Relaxed surfaces of BaNi4O8 (R-3m)

Miller indices refer to the conventional cell with roughly a = 5.6 Å, c = 19.1 Å. A slab's termination, or an adsorbate's site, needn't be the most stable one. Unless it was free, the lattice is the bulk crystal's, which may come from another functional.

A (01-12) slab (6 Ba, 24 Ni and 48 O atoms, net moment 2 μB), relaxed in r2SCAN with the first 26 atoms held:
78
Lattice="7.1403 0 0 0.0033 11.3388 0 0 0 27.314" pbc="T T F"
O 1.394 0.002 12.349
O 1.421 2.837 12.263
O 1.396 5.671 12.349
O 1.422 8.506 12.263
Ni 0.192 1.42 12.551
Ni 0.193 4.254 12.551
Ni 0.194 7.089 12.551
Ni 0.195 9.924 12.551
O 6.104 0.002 12.838
O 6.13 2.838 12.752
O 6.105 5.672 12.838
O 6.132 8.507 12.752
O 0.329 1.344 14.414
O 0.33 4.331 14.414
O 0.331 7.013 14.414
O 0.332 10 14.414
Ba 2.636 0.003 14.732
Ni 6.206 0.003 14.732
Ni 6.207 2.838 14.732
Ba 2.637 5.672 14.732
Ni 6.208 5.672 14.732
Ni 6.208 8.507 14.732
O 4.943 1.345 15.051
O 4.944 4.332 15.051
O 4.944 7.014 15.051
O 4.946 10.001 15.051
O 3.479 2.826 7.803
O 3.481 8.48 7.812
O 3.482 11.324 7.826
O 3.48 5.637 7.89
Ni 2.392 1.382 8.211
Ni 2.398 7.068 8.248
Ni 2.388 9.921 8.212
Ni 2.416 4.24 8.278
O 1.183 2.807 8.576
O 1.226 5.646 8.629
O 1.181 8.493 8.58
O 1.199 11.327 8.597
Ba 5.075 2.759 9.805
Ba 5.023 8.567 9.864
O 2.568 1.395 10.234
O 2.646 4.093 10.167
O 2.588 7.173 10.232
O 2.562 9.916 10.235
Ni 1.362 2.801 10.407
Ni 1.381 5.667 10.446
Ni 1.342 8.514 10.412
Ni 1.364 11.33 10.427
O 0.119 1.396 10.681
O 0.126 4.196 10.679
O 0.071 7.17 10.696
O 0.115 9.942 10.68
O 6.281 0.004 16.648
O 6.282 5.673 16.65
O 6.244 2.838 16.751
O 6.245 8.508 16.751
Ni 5.03 1.417 16.908
Ni 5.031 4.261 16.907
Ni 5.032 7.086 16.908
Ni 5.033 9.931 16.908
O 3.819 2.839 17.032
O 3.82 8.509 17.032
O 3.819 0.005 17.073
O 3.822 5.674 17.074
O 5.061 1.428 18.798
O 5.065 4.251 18.799
O 5.063 7.098 18.799
O 5.066 9.921 18.799
Ba 0.524 2.844 18.934
Ba 0.526 8.51 18.933
Ni 3.807 2.84 19.035
Ni 3.808 8.51 19.035
Ni 3.788 0.005 19.053
Ni 3.79 5.674 19.054
O 2.653 1.435 19.386
O 2.659 4.244 19.401
O 2.656 7.105 19.387
O 2.66 9.913 19.401

A (0001) slab (4 Ba, 16 Ni and 32 O atoms, net moment 4 μB), relaxed in r2SCAN:
52
Lattice="5.6703 0 0 0 9.8192 0 0 0 28.4897" pbc="T T F"
Ba 2.835 5.234 8.244
O 2.835 3.521 9.967
O 0 3.554 9.976
O 1.482 5.852 10.128
O 4.188 5.852 10.128
O 1.424 0.815 10.173
O 4.246 0.815 10.173
O 2.835 8.262 10.22
O 0 8.368 10.218
Ni 0 1.706 10.999
Ni 2.835 1.697 11.037
Ni 1.414 4.204 11.015
Ni 4.256 4.204 11.015
Ni 0 6.675 11.194
Ni 2.835 6.663 11.173
Ni 1.414 9.085 11.175
Ni 4.256 9.085 11.175
O 1.413 2.591 11.905
O 4.258 2.591 11.905
O 0 4.864 12.036
O 2.835 4.956 12.036
O 2.835 0.02 12.161
O 1.508 7.48 12.168
O 4.162 7.48 12.168
O 0 9.812 12.158
Ba 0 3.131 14.16
Ba 2.835 8.319 14.33
O 0 1.61 16.329
O 2.835 1.638 16.331
O 1.327 3.969 16.322
O 4.343 3.969 16.322
O 0 6.493 16.454
O 2.835 6.586 16.454
O 1.422 8.859 16.584
O 4.248 8.859 16.584
Ni 1.421 2.364 17.315
Ni 4.249 2.364 17.315
Ni 0 4.787 17.316
Ni 2.835 4.775 17.296
Ni 1.421 7.245 17.474
Ni 4.249 7.245 17.474
Ni 2.835 9.743 17.491
Ni 0 9.753 17.453
O 1.411 0.816 18.317
O 4.259 0.816 18.317
O 2.835 3.081 18.271
O 0 3.188 18.27
O 1.353 5.597 18.361
O 4.318 5.597 18.361
O 0 7.929 18.523
O 2.835 7.895 18.514
Ba 0 6.216 20.246

A (01-15) slab (4 Ba, 16 Ni and 32 O atoms, net moment 0.3 μB), relaxed in r2SCAN with the first 22 atoms held:
52
Lattice="5.6703 0 0 2.8351 10.3519 0 0 0 26.8992" pbc="T T F"
Ni 2.835 1.95 11.152
Ni 5.67 1.95 11.152
O 1.342 3.23 11.395
O 4.329 3.23 11.395
O 2.835 9.187 12.333
O 5.67 9.128 12.4
Ni 1.418 0.011 12.657
Ni 4.253 0.011 12.657
Ba 5.67 5.187 12.657
O 5.67 1.245 12.914
O 2.835 1.186 12.981
O 4.329 7.143 13.918
O 7.012 7.143 13.918
Ni 2.835 8.423 14.161
Ni 5.67 8.423 14.161
O 4.329 9.702 14.404
O 7.012 9.702 14.404
O 5.67 5.308 15.342
O 2.835 5.249 15.409
Ba 2.835 1.307 15.666
Ni 4.253 6.483 15.666
Ni 7.088 6.483 15.666
O 1.418 4.717 8.008
O 4.252 4.717 8.008
Ni 2.835 5.927 8.278
Ni 5.67 5.958 8.273
O 4.239 7.124 8.428
O 7.101 7.124 8.428
O 5.67 2.682 9.413
O 2.835 2.696 9.45
Ba 2.835 8.943 9.544
Ni 1.416 3.925 9.68
Ni 4.254 3.925 9.68
O 5.67 5.089 10.048
O 2.835 5.068 10.094
O 1.356 0.682 10.906
O 4.314 0.682 10.906
O 5.67 7.738 15.936
O 2.835 7.669 15.994
O 1.498 3.334 16.674
O 4.173 3.334 16.674
Ni 2.835 4.511 17.114
Ni 5.67 4.475 17.072
O 4.195 5.818 17.431
O 7.146 5.818 17.431
O 2.835 1.29 18.356
O 5.67 1.286 18.396
Ba 2.835 7.761 18.403
Ni 1.409 2.466 18.5
Ni 4.261 2.466 18.5
O 5.67 3.697 18.728
O 2.835 3.713 18.781

A (01-18) slab (10 Ba, 40 Ni and 80 O atoms), relaxed in r2SCAN:
130
Lattice="11.3388 0 0 5.669 14.5519 0 0 0 26.5049" pbc="T T F"
O 7.31 11.537 8.599
O 10.079 11.534 8.601
O 12.979 11.537 8.599
O 15.748 11.534 8.601
Ni 5.856 10.43 9.039
Ni 11.525 10.43 9.039
Ni 8.682 10.351 9.054
Ni 14.351 10.351 9.054
Ba 5.359 4.366 9.194
Ba 11.028 4.366 9.194
Ni 5.69 7.698 9.23
Ni 11.36 7.698 9.23
O 4.348 6.544 9.302
O 10.017 6.544 9.302
O 4.538 9.178 9.317
O 10.207 9.178 9.317
O 6.826 6.433 9.394
O 12.495 6.433 9.394
O 7.164 9.185 9.354
O 12.833 9.185 9.354
O 5.867 13.73 9.559
O 8.725 13.716 9.586
O 11.536 13.73 9.559
O 14.395 13.716 9.586
Ni 7.301 12.616 10.097
Ni 10.121 12.607 10.118
Ni 12.97 12.616 10.097
Ni 15.79 12.607 10.118
O 4.446 1.412 10.535
O 10.116 1.412 10.535
O 1.471 1.514 10.488
O 7.141 1.514 10.488
O 5.882 11.533 10.683
O 8.698 11.533 10.72
O 11.552 11.533 10.683
O 14.368 11.533 10.72
Ba 8.516 7.555 11.033
Ba 14.185 7.555 11.033
Ni 0.184 0.303 11.057
Ni 3.017 0.295 11.06
Ni 5.853 0.303 11.057
Ni 8.687 0.295 11.06
O 3.015 3.584 11.471
O 5.816 3.597 11.543
O 8.685 3.584 11.471
O 11.486 3.597 11.543
O 7.261 13.755 11.611
O 12.931 13.755 11.611
O 10.233 13.652 11.668
O 15.902 13.652 11.668
Ni 1.572 2.51 12.036
Ni 7.242 2.51 12.036
Ni 4.408 2.493 12.069
Ni 10.077 2.493 12.069
O 2.975 1.399 12.58
O 5.842 1.377 12.598
O 8.645 1.399 12.58
O 11.512 1.377 12.598
O 4.393 5.896 12.87
O 7.255 5.885 12.881
O 10.063 5.896 12.87
O 12.924 5.885 12.881
Ni 2.995 4.697 13.255
Ni 5.827 4.697 13.254
Ni 8.665 4.697 13.255
Ni 11.496 4.697 13.254
Ba 5.976 11.973 13.255
Ba 11.645 11.973 13.255
O 1.59 3.508 13.631
O 4.398 3.5 13.64
O 7.259 3.508 13.631
O 10.068 3.5 13.64
O 5.839 8.017 13.912
O 8.641 7.998 13.932
O 11.509 8.017 13.912
O 14.311 7.998 13.932
Ni 4.405 6.902 14.441
Ni 10.074 6.902 14.441
Ni 7.238 6.884 14.474
Ni 12.907 6.884 14.474
O 4.559 10.294 14.838
O 10.228 10.294 14.838
O 7.256 10.194 14.895
O 12.926 10.194 14.895
O 3.012 5.811 15.039
O 5.812 5.797 14.966
O 8.681 5.811 15.039
O 11.482 5.797 14.966
Ni 8.684 9.101 15.449
Ni 14.353 9.101 15.449
Ba 2.845 1.84 15.478
Ba 8.514 1.84 15.478
Ni 5.85 9.092 15.452
Ni 11.52 9.092 15.452
O 5.879 12.417 15.826
O 8.695 12.415 15.788
O 11.548 12.417 15.826
O 14.364 12.415 15.788
O 7.139 7.884 16.021
O 12.808 7.884 16.021
O 4.445 7.983 15.975
O 10.115 7.983 15.975
Ni 4.449 11.341 16.388
Ni 7.297 11.332 16.41
Ni 10.118 11.341 16.389
Ni 12.966 11.332 16.41
O 5.863 10.218 16.948
O 8.722 10.23 16.92
O 11.533 10.218 16.948
O 14.391 10.23 16.92
O 1.155 2.963 17.117
O 6.824 2.963 17.117
O 1.492 0.211 17.158
O 4.535 0.218 17.195
O 7.161 0.211 17.158
O 10.204 0.218 17.195
O 4.346 2.852 17.208
O 10.016 2.852 17.208
Ni 5.688 1.698 17.281
Ni 11.357 1.698 17.281
Ba 5.358 5.031 17.317
Ba 11.027 5.031 17.317
Ni 5.853 13.518 17.472
Ni 11.522 13.518 17.472
Ni 8.679 13.596 17.456
Ni 14.349 13.596 17.456
O 7.307 12.409 17.909
O 10.076 12.412 17.907
O 12.976 12.409 17.909
O 15.745 12.412 17.907
